Relaxed surfaces of Pt2Al (Pnma)

Miller indices refer to the conventional cell with roughly a = 5.4 Å, b = 4.1 Å, c = 7.9 Å. A slab's termination, or an adsorbate's site, needn't be the most stable one. Unless it was free, the lattice is the bulk crystal's, which may come from another functional.

A (013) slab with H added as an adsorbate (16 Al, 1 H and 32 Pt atoms), relaxed in RPBE with the first 24 atoms held:
49
Lattice="5.4947 0 0 0 14.7716 0 0 0 21.5072" pbc="T T F"
Pt 3.622 2.518 6.073
Pt 5.179 4.878 6.088
Al 3.837 7.317 6.105
Pt 4.62 9.903 6.073
Pt 3.063 12.264 6.088
Al 4.405 14.703 6.105
Al 1.072 2.731 6.239
Pt 2.44 5.153 6.214
Al 1.675 10.117 6.239
Pt 0.308 12.539 6.214
Pt 1.8 0.18 6.272
Pt 0.948 7.566 6.272
Pt 5.294 1.378 8.051
Pt 2.948 8.764 8.051
Al 3.766 3.984 8.174
Al 4.476 11.37 8.174
Pt 4.682 6.44 8.447
Al 1.823 6.459 8.387
Al 0.924 13.844 8.387
Pt 3.56 13.826 8.447
Pt 2.538 1.707 8.644
Pt 0.942 4.053 8.58
Pt 0.209 9.093 8.644
Pt 1.805 11.438 8.58
Pt 4.564 2.887 10.429
Pt 2.949 5.228 10.354
Pt 3.661 10.279 10.443
Pt 5.283 12.601 10.379
Pt 0.808 0.498 10.555
Al 3.672 0.487 10.614
Pt 1.928 7.903 10.577
Al 4.561 7.878 10.604
Al 1.734 2.954 10.83
Al 1.017 10.346 10.841
Pt 0.191 5.572 10.954
Pt 2.533 12.962 10.951
Pt 3.677 6.783 12.722
Al 3.827 11.608 12.732
Pt 4.556 14.149 12.726
Pt 3.073 1.8 12.789
Al 4.418 4.223 12.761
Pt 5.148 9.177 12.777
Pt 0.332 2.075 12.914
Pt 1.873 4.436 12.929
Al 1.069 7.006 12.89
Al 1.671 14.414 12.905
Pt 2.393 9.458 13.011
Pt 0.862 11.839 12.991
H 1.463 10.516 14.07

A (013) slab with H added as an adsorbate (16 Al, 1 H and 32 Pt atoms), relaxed in RPBE with the first 24 atoms held:
49
Lattice="5.4947 0 0 0 14.7716 0 0 0 21.5072" pbc="T T F"
Pt 3.622 2.518 6.073
Pt 5.179 4.878 6.088
Al 3.837 7.317 6.105
Pt 4.62 9.903 6.073
Pt 3.063 12.264 6.088
Al 4.405 14.703 6.105
Al 1.072 2.731 6.239
Pt 2.44 5.153 6.214
Al 1.675 10.117 6.239
Pt 0.308 12.539 6.214
Pt 1.8 0.18 6.272
Pt 0.948 7.566 6.272
Pt 5.294 1.378 8.051
Pt 2.948 8.764 8.051
Al 3.766 3.984 8.174
Al 4.476 11.37 8.174
Pt 4.682 6.44 8.447
Al 1.823 6.459 8.387
Al 0.924 13.844 8.387
Pt 3.56 13.826 8.447
Pt 2.538 1.707 8.644
Pt 0.942 4.053 8.58
Pt 0.209 9.093 8.644
Pt 1.805 11.438 8.58
Pt 4.561 2.894 10.435
Pt 2.961 5.217 10.396
Pt 3.684 10.269 10.428
Pt 5.29 12.615 10.359
Pt 0.817 0.505 10.562
Al 3.681 0.485 10.608
Pt 1.933 7.874 10.561
Al 4.575 7.865 10.611
Al 1.729 2.967 10.835
Al 1.02 10.339 10.831
Pt 0.223 5.549 10.953
Pt 2.555 12.954 10.954
Pt 3.717 6.792 12.725
Pt 4.554 14.15 12.729
Pt 3.054 1.788 12.755
Al 4.43 4.238 12.763
Pt 5.178 9.206 12.793
Al 3.821 11.602 12.767
Pt 0.318 2.087 12.913
Al 1.071 7.034 12.92
Pt 2.42 9.458 12.915
Pt 0.88 11.824 12.932
Al 1.667 14.395 12.891
Pt 1.896 4.517 13.023
H 1.982 4.087 14.547

A (013) slab with H added as an adsorbate (16 Al, 1 H and 32 Pt atoms), relaxed in RPBE with the first 24 atoms held:
49
Lattice="5.4947 0 0 0 14.7716 0 0 0 21.5072" pbc="T T F"
Pt 3.622 2.518 6.073
Pt 5.179 4.878 6.088
Al 3.837 7.317 6.105
Pt 4.62 9.903 6.073
Pt 3.063 12.264 6.088
Al 4.405 14.703 6.105
Al 1.072 2.731 6.239
Pt 2.44 5.153 6.214
Al 1.675 10.117 6.239
Pt 0.308 12.539 6.214
Pt 1.8 0.18 6.272
Pt 0.948 7.566 6.272
Pt 5.294 1.378 8.051
Pt 2.948 8.764 8.051
Al 3.766 3.984 8.174
Al 4.476 11.37 8.174
Pt 4.682 6.44 8.447
Al 1.823 6.459 8.387
Al 0.924 13.844 8.387
Pt 3.56 13.826 8.447
Pt 2.538 1.707 8.644
Pt 0.942 4.053 8.58
Pt 0.209 9.093 8.644
Pt 1.805 11.438 8.58
Pt 4.56 2.881 10.427
Pt 2.952 5.231 10.377
Pt 3.693 10.265 10.427
Pt 5.285 12.611 10.357
Pt 0.816 0.491 10.559
Al 3.677 0.475 10.616
Pt 1.922 7.882 10.552
Al 4.561 7.868 10.624
Al 1.731 2.947 10.83
Al 1.022 10.334 10.825
Pt 0.193 5.56 10.952
Pt 2.55 12.942 10.955
Pt 4.556 14.129 12.729
Pt 3.067 1.772 12.79
Al 4.431 4.175 12.768
Pt 3.732 6.722 12.767
Al 3.828 11.584 12.763
Pt 0.333 2.045 12.921
Pt 1.881 4.41 12.935
Al 1.108 6.977 12.885
Pt 5.217 9.167 12.873
Pt 0.881 11.781 12.922
Al 1.666 14.375 12.899
Pt 2.413 9.448 12.985
H 3.76 8.318 13.7

A (013) slab with OH added as an adsorbate (16 Al, 1 H, 1 O and 32 Pt atoms), relaxed in RPBE with the first 24 atoms held:
50
Lattice="5.4947 0 0 0 14.7716 0 0 0 21.5072" pbc="T T F"
Pt 3.622 2.518 6.073
Pt 5.179 4.878 6.088
Al 3.837 7.317 6.105
Pt 4.62 9.903 6.073
Pt 3.063 12.264 6.088
Al 4.405 14.703 6.105
Al 1.072 2.731 6.239
Pt 2.44 5.153 6.214
Al 1.675 10.117 6.239
Pt 0.308 12.539 6.214
Pt 1.8 0.18 6.272
Pt 0.948 7.566 6.272
Pt 5.294 1.378 8.051
Pt 2.948 8.764 8.051
Al 3.766 3.984 8.174
Al 4.476 11.37 8.174
Pt 4.682 6.44 8.447
Al 1.823 6.459 8.387
Al 0.924 13.844 8.387
Pt 3.56 13.826 8.447
Pt 2.538 1.707 8.644
Pt 0.942 4.053 8.58
Pt 0.209 9.093 8.644
Pt 1.805 11.438 8.58
Pt 5.273 12.635 10.329
Pt 4.57 2.881 10.429
Pt 2.959 5.224 10.361
Pt 3.676 10.279 10.435
Pt 0.9 0.504 10.575
Al 3.69 0.463 10.594
Pt 1.936 7.874 10.562
Al 4.555 7.861 10.622
Al 1.742 2.963 10.832
Al 0.996 10.317 10.797
Pt 0.204 5.558 10.952
Pt 2.549 12.913 11.037
Pt 4.803 14.236 12.646
Pt 3.656 6.728 12.735
Pt 3.095 1.762 12.77
Al 4.452 4.206 12.774
Pt 5.124 9.117 12.794
Pt 0.575 11.715 12.83
Pt 0.363 2.081 12.921
Pt 1.892 4.424 12.936
Al 1.056 7.009 12.9
Pt 2.388 9.496 12.902
Al 3.513 11.778 13.11
Al 1.868 14.304 13.081
O 2.68 13.084 14.377
H 3.125 13.396 15.185

A (013) slab with OH added as an adsorbate (16 Al, 1 H, 1 O and 32 Pt atoms), relaxed in RPBE with the first 24 atoms held:
50
Lattice="5.4947 0 0 0 14.7716 0 0 0 21.5072" pbc="T T F"
Pt 3.622 2.518 6.073
Pt 5.179 4.878 6.088
Al 3.837 7.317 6.105
Pt 4.62 9.903 6.073
Pt 3.063 12.264 6.088
Al 4.405 14.703 6.105
Al 1.072 2.731 6.239
Pt 2.44 5.153 6.214
Al 1.675 10.117 6.239
Pt 0.308 12.539 6.214
Pt 1.8 0.18 6.272
Pt 0.948 7.566 6.272
Pt 5.294 1.378 8.051
Pt 2.948 8.764 8.051
Al 3.766 3.984 8.174
Al 4.476 11.37 8.174
Pt 4.682 6.44 8.447
Al 1.823 6.459 8.387
Al 0.924 13.844 8.387
Pt 3.56 13.826 8.447
Pt 2.538 1.707 8.644
Pt 0.942 4.053 8.58
Pt 0.209 9.093 8.644
Pt 1.805 11.438 8.58
Pt 5.284 12.621 10.349
Pt 4.575 2.895 10.41
Pt 2.962 5.229 10.358
Pt 3.67 10.27 10.418
Pt 0.87 0.497 10.599
Al 3.696 0.48 10.585
Pt 1.93 7.874 10.556
Al 4.557 7.859 10.617
Al 1.739 2.967 10.818
Al 1.006 10.322 10.813
Pt 0.21 5.561 10.95
Pt 2.533 12.976 11.055
Pt 4.643 14.182 12.649
Pt 3.095 1.825 12.734
Pt 3.697 6.731 12.737
Al 3.808 11.56 12.736
Al 4.445 4.211 12.773
Pt 5.173 9.122 12.793
Pt 0.354 2.076 12.893
Pt 1.882 4.433 12.939
Al 1.092 6.987 12.91
Pt 2.427 9.405 12.914
Pt 0.814 11.719 12.872
Al 1.745 14.419 13.205
O 1.821 13.935 14.889
H 2.646 13.981 15.393

A (013) slab (16 Al and 32 Pt atoms), relaxed in RPBE with the first 24 atoms held:
48
Lattice="5.4947 0 0 0 14.7716 0 0 0 21.5072" pbc="T T F"
Pt 3.622 2.518 6.073
Pt 5.179 4.878 6.088
Al 3.837 7.317 6.105
Pt 4.62 9.903 6.073
Pt 3.063 12.264 6.088
Al 4.405 14.703 6.105
Al 1.072 2.731 6.239
Pt 2.44 5.153 6.214
Al 1.675 10.117 6.239
Pt 0.308 12.539 6.214
Pt 1.8 0.18 6.272
Pt 0.948 7.566 6.272
Pt 5.294 1.378 8.051
Pt 2.948 8.764 8.051
Al 3.766 3.984 8.174
Al 4.476 11.37 8.174
Pt 4.682 6.44 8.447
Al 1.823 6.459 8.387
Al 0.924 13.844 8.387
Pt 3.56 13.826 8.447
Pt 2.538 1.707 8.644
Pt 0.942 4.053 8.58
Pt 0.209 9.093 8.644
Pt 1.805 11.438 8.58
Pt 4.561 2.887 10.428
Pt 2.952 5.226 10.361
Pt 3.677 10.277 10.426
Pt 5.283 12.616 10.365
Pt 0.813 0.497 10.563
Al 3.676 0.481 10.617
Pt 1.935 7.886 10.558
Al 4.566 7.873 10.618
Al 1.729 2.955 10.832
Al 1.014 10.342 10.834
Pt 0.196 5.57 10.96
Pt 2.542 12.952 10.955
Pt 3.688 6.763 12.73
Pt 4.544 14.143 12.735
Pt 3.053 1.791 12.79
Al 4.415 4.208 12.765
Pt 5.177 9.185 12.794
Al 3.814 11.599 12.77
Pt 0.314 2.058 12.921
Pt 1.866 4.425 12.935
Al 1.078 7.018 12.899
Pt 2.421 9.45 12.921
Pt 0.872 11.814 12.936
Al 1.663 14.394 12.906

A (210) slab (16 Al and 32 Pt atoms), relaxed in RPBE:
48
Lattice="8.0346 0 0 0 9.9236 0 0 0 21.8217" pbc="T T F"
Pt 1.639 0.515 7.213
Al 0.737 2.864 7.247
Pt 2.378 5.477 7.213
Al 3.28 7.826 7.247
Pt 3.392 2.76 7.433
Pt 0.625 7.721 7.433
Pt 4.524 0.132 7.625
Pt 7.528 5.094 7.625
Pt 6.252 2.509 7.748
Al 4.924 4.938 7.747
Pt 5.799 7.471 7.748
Al 7.128 9.9 7.747
Pt 1.712 3.896 9.397
Pt 2.305 8.858 9.397
Al 3.205 1.366 9.509
Al 0.812 6.327 9.509
Pt 0.528 1.286 9.656
Pt 3.489 6.248 9.656
Al 7.196 3.532 9.906
Al 4.856 8.494 9.906
Pt 4.568 3.621 10.027
Pt 7.484 8.583 10.027
Pt 5.727 1.014 10.139
Pt 6.325 5.976 10.139
Pt 2.308 2.427 11.683
Pt 1.709 7.388 11.683
Pt 0.551 4.781 11.794
Pt 3.466 9.743 11.794
Al 3.179 4.87 11.915
Al 0.839 9.832 11.915
Pt 7.507 2.154 12.165
Pt 4.545 7.116 12.165
Al 4.829 2.075 12.312
Al 7.223 7.037 12.312
Pt 5.729 4.506 12.424
Pt 6.323 9.468 12.424
Pt 1.782 0.932 14.073
Al 0.907 3.464 14.075
Pt 2.235 5.894 14.073
Al 3.11 8.426 14.075
Pt 3.511 3.309 14.197
Pt 0.507 8.271 14.197
Pt 4.643 0.681 14.388
Pt 7.409 5.643 14.388
Al 7.298 0.576 14.574
Pt 6.395 2.925 14.608
Al 4.754 5.538 14.574
Pt 5.657 7.887 14.608

A (210) slab with H added as an adsorbate (16 Al, 1 H and 32 Pt atoms), relaxed in RPBE with the first 24 atoms held:
49
Lattice="8.0346 0 0 0 9.9236 0 0 0 21.8217" pbc="T T F"
Pt 1.639 0.515 5.963
Al 0.737 2.864 5.997
Pt 2.378 5.477 5.963
Al 3.28 7.826 5.997
Pt 3.392 2.76 6.183
Pt 0.625 7.721 6.183
Pt 4.524 0.132 6.375
Pt 7.528 5.094 6.375
Pt 6.252 2.509 6.498
Al 4.924 4.938 6.497
Pt 5.799 7.471 6.498
Al 7.128 9.9 6.497
Pt 1.712 3.896 8.147
Pt 2.305 8.858 8.147
Al 3.205 1.366 8.259
Al 0.812 6.327 8.259
Pt 0.528 1.286 8.406
Pt 3.489 6.248 8.406
Al 7.196 3.532 8.656
Al 4.856 8.494 8.656
Pt 4.568 3.621 8.777
Pt 7.484 8.583 8.777
Pt 5.727 1.014 8.889
Pt 6.325 5.976 8.889
Pt 2.309 2.434 10.438
Pt 1.73 7.381 10.423
Pt 0.546 4.776 10.544
Pt 3.471 9.75 10.545
Al 3.184 4.885 10.662
Al 0.84 9.826 10.671
Pt 7.503 2.133 10.906
Pt 4.574 7.146 10.91
Al 4.833 2.075 11.061
Al 7.234 7.04 11.055
Pt 5.727 4.52 11.181
Pt 6.311 9.442 11.187
Pt 1.779 0.953 12.826
Al 0.921 3.466 12.812
Pt 2.243 5.902 12.814
Al 3.152 8.423 12.845
Pt 3.533 3.34 12.939
Pt 0.549 8.28 12.92
Pt 4.63 0.704 13.146
Pt 7.425 5.649 13.124
Al 7.289 0.555 13.323
Pt 6.416 2.921 13.342
Al 4.749 5.614 13.306
Pt 5.66 7.944 13.483
H 5.578 7.748 15.056

A (210) slab with H added as an adsorbate (16 Al, 1 H and 32 Pt atoms), relaxed in RPBE with the first 24 atoms held:
49
Lattice="8.0346 0 0 0 9.9236 0 0 0 21.8217" pbc="T T F"
Pt 1.639 0.515 5.963
Al 0.737 2.864 5.997
Pt 2.378 5.477 5.963
Al 3.28 7.826 5.997
Pt 3.392 2.76 6.183
Pt 0.625 7.721 6.183
Pt 4.524 0.132 6.375
Pt 7.528 5.094 6.375
Pt 6.252 2.509 6.498
Al 4.924 4.938 6.497
Pt 5.799 7.471 6.498
Al 7.128 9.9 6.497
Pt 1.712 3.896 8.147
Pt 2.305 8.858 8.147
Al 3.205 1.366 8.259
Al 0.812 6.327 8.259
Pt 0.528 1.286 8.406
Pt 3.489 6.248 8.406
Al 7.196 3.532 8.656
Al 4.856 8.494 8.656
Pt 4.568 3.621 8.777
Pt 7.484 8.583 8.777
Pt 5.727 1.014 8.889
Pt 6.325 5.976 8.889
Pt 2.3 2.426 10.434
Pt 1.691 7.405 10.449
Pt 0.546 4.789 10.543
Pt 3.465 9.741 10.537
Al 0.832 9.838 10.646
Al 3.188 4.861 10.656
Pt 7.502 2.15 10.91
Pt 4.54 7.107 10.908
Al 4.823 2.075 11.052
Al 7.229 7.031 11.097
Pt 5.757 4.509 11.167
Pt 6.322 9.456 11.169
Pt 1.76 0.887 12.809
Al 0.903 3.449 12.813
Pt 2.252 5.845 12.795
Al 3.106 8.423 12.814
Pt 3.504 3.262 12.95
Pt 4.644 0.682 13.13
Pt 0.52 8.252 13.063
Pt 7.388 5.643 13.213
Al 7.284 0.559 13.321
Al 4.742 5.497 13.299
Pt 6.394 2.926 13.35
Pt 5.602 7.885 13.355
H 7.979 6.928 14.214

A (210) slab with OH added as an adsorbate (16 Al, 1 H, 1 O and 32 Pt atoms), relaxed in RPBE with the first 24 atoms held:
50
Lattice="8.0346 0 0 0 9.9236 0 0 0 21.8217" pbc="T T F"
Pt 1.639 0.515 5.963
Al 0.737 2.864 5.997
Pt 2.378 5.477 5.963
Al 3.28 7.826 5.997
Pt 3.392 2.76 6.183
Pt 0.625 7.721 6.183
Pt 4.524 0.132 6.375
Pt 7.528 5.094 6.375
Pt 6.252 2.509 6.498
Al 4.924 4.938 6.497
Pt 5.799 7.471 6.498
Al 7.128 9.9 6.497
Pt 1.712 3.896 8.147
Pt 2.305 8.858 8.147
Al 3.205 1.366 8.259
Al 0.812 6.327 8.259
Pt 0.528 1.286 8.406
Pt 3.489 6.248 8.406
Al 7.196 3.532 8.656
Al 4.856 8.494 8.656
Pt 4.568 3.621 8.777
Pt 7.484 8.583 8.777
Pt 5.727 1.014 8.889
Pt 6.325 5.976 8.889
Pt 2.288 2.432 10.437
Pt 1.7 7.4 10.418
Pt 0.531 4.784 10.512
Pt 3.458 9.763 10.53
Al 3.176 4.868 10.643
Al 0.82 9.837 10.673
Pt 7.488 2.149 10.9
Pt 4.522 7.12 10.931
Al 4.824 2.101 11.043
Al 7.207 7.051 11.063
Pt 5.701 4.555 11.232
Pt 6.288 9.451 11.179
Pt 1.763 0.943 12.833
Al 0.915 3.45 12.79
Pt 2.287 5.903 12.778
Al 3.154 8.445 12.791
Pt 3.511 3.312 12.94
Pt 0.576 8.265 12.935
Pt 4.622 0.719 13.125
Pt 7.503 5.615 13.094
Al 7.273 0.532 13.323
Pt 6.406 2.917 13.353
Pt 5.743 7.964 13.353
Al 4.754 5.476 13.535
O 4.946 6.404 15.081
H 5.712 6.195 15.642

A (210) slab with OH added as an adsorbate (16 Al, 1 H, 1 O and 32 Pt atoms), relaxed in RPBE with the first 24 atoms held:
50
Lattice="8.0346 0 0 0 9.9236 0 0 0 21.8217" pbc="T T F"
Pt 1.639 0.515 5.963
Al 0.737 2.864 5.997
Pt 2.378 5.477 5.963
Al 3.28 7.826 5.997
Pt 3.392 2.76 6.183
Pt 0.625 7.721 6.183
Pt 4.524 0.132 6.375
Pt 7.528 5.094 6.375
Pt 6.252 2.509 6.498
Al 4.924 4.938 6.497
Pt 5.799 7.471 6.498
Al 7.128 9.9 6.497
Pt 1.712 3.896 8.147
Pt 2.305 8.858 8.147
Al 3.205 1.366 8.259
Al 0.812 6.327 8.259
Pt 0.528 1.286 8.406
Pt 3.489 6.248 8.406
Al 7.196 3.532 8.656
Al 4.856 8.494 8.656
Pt 4.568 3.621 8.777
Pt 7.484 8.583 8.777
Pt 5.727 1.014 8.889
Pt 6.325 5.976 8.889
Pt 2.31 2.423 10.426
Pt 1.725 7.38 10.422
Pt 0.555 4.792 10.541
Pt 3.488 9.738 10.526
Al 3.178 4.872 10.67
Al 0.842 9.832 10.652
Pt 7.513 2.166 10.897
Pt 4.554 7.118 10.894
Al 7.212 7.057 11.044
Al 4.836 2.071 11.068
Pt 5.727 4.515 11.152
Pt 6.372 9.526 11.267
Pt 1.722 0.919 12.806
Al 0.857 3.444 12.811
Pt 2.218 5.887 12.83
Al 3.087 8.408 12.793
Pt 3.457 3.297 12.939
Pt 0.492 8.26 12.899
Pt 4.572 0.664 13.126
Pt 7.389 5.631 13.119
Pt 6.335 2.9 13.294
Al 4.74 5.492 13.319
Pt 5.607 7.857 13.348
Al 7.249 0.49 13.756
O 7.187 0.422 15.504
H 7.973 0.19 16.019
